Relaxed point defects in NiCo3Si8 (Pm-3m)

Each is one defect in a periodic cell, named by the atoms that it adds and removes. Nearby atoms may have rearranged, and its site needn't be the most stable one. Unless it was free, the lattice is the bulk crystal's, which may come from another functional.

One interstitial H atom (Co12HNi4Si32), relaxed in r2SCAN with the lattice free:
49
Lattice="-5.2725 -5.3566 -5.3685 -5.2725 -5.3566 5.3685 -5.2725 5.3567 5.3685" pbc="T T T"
Si -6.561 -4.022 -4.013
Co -7.876 -5.356 -2.705
Co -5.241 -2.697 -2.657
Si -9.199 -4.01 -1.365
Si -9.199 -1.384 -1.365
Si -6.581 -4.024 -1.348
Si -6.581 -1.371 -1.348
Si -3.925 -1.356 -1.327
H -9.453 -8.054 0.003
Co -8.004 -8.054 0.003
Ni -10.506 -5.363 0.003
Co -7.893 -2.697 0.003
Ni -10.506 -0.031 0.003
Ni -5.275 0.003 0.003
Si -3.925 -1.356 1.332
Si -3.923 1.341 1.345
Si -11.833 -6.729 1.355
Si -9.212 -6.658 1.439
Si -11.848 -4.025 1.352
Si -9.199 -4.01 1.37
Si -6.581 -4.024 1.353
Si -11.848 -1.369 1.352
Si -9.199 -1.384 1.37
Si -6.581 -1.371 1.353
Si -9.212 1.264 1.439
Si -6.608 1.335 1.353
Co -13.148 -5.395 2.663
Co -7.876 -5.356 2.71
Co -10.544 -2.697 2.707
Co -5.241 -2.697 2.662
Co -7.876 -0.038 2.71
Co -5.272 2.66 2.667
Si -3.94 -1.302 3.935
Si -11.881 -4.022 4.021
Si -9.196 -4.015 4.029
Si -6.561 -4.022 4.018
Si -11.881 -1.373 4.021
Si -9.196 -1.379 4.029
Si -6.561 -1.372 4.018
Si -9.198 1.319 4.041
Si -6.575 1.332 4.022
Si -6.575 3.988 4.022
Co -7.862 -2.697 5.371
Ni -10.548 -0.041 5.371
Co -7.884 2.66 5.371
Si -11.881 -1.373 6.722
Si -9.196 -1.379 6.713
Si -9.198 1.319 6.701
Si -9.212 1.264 9.303
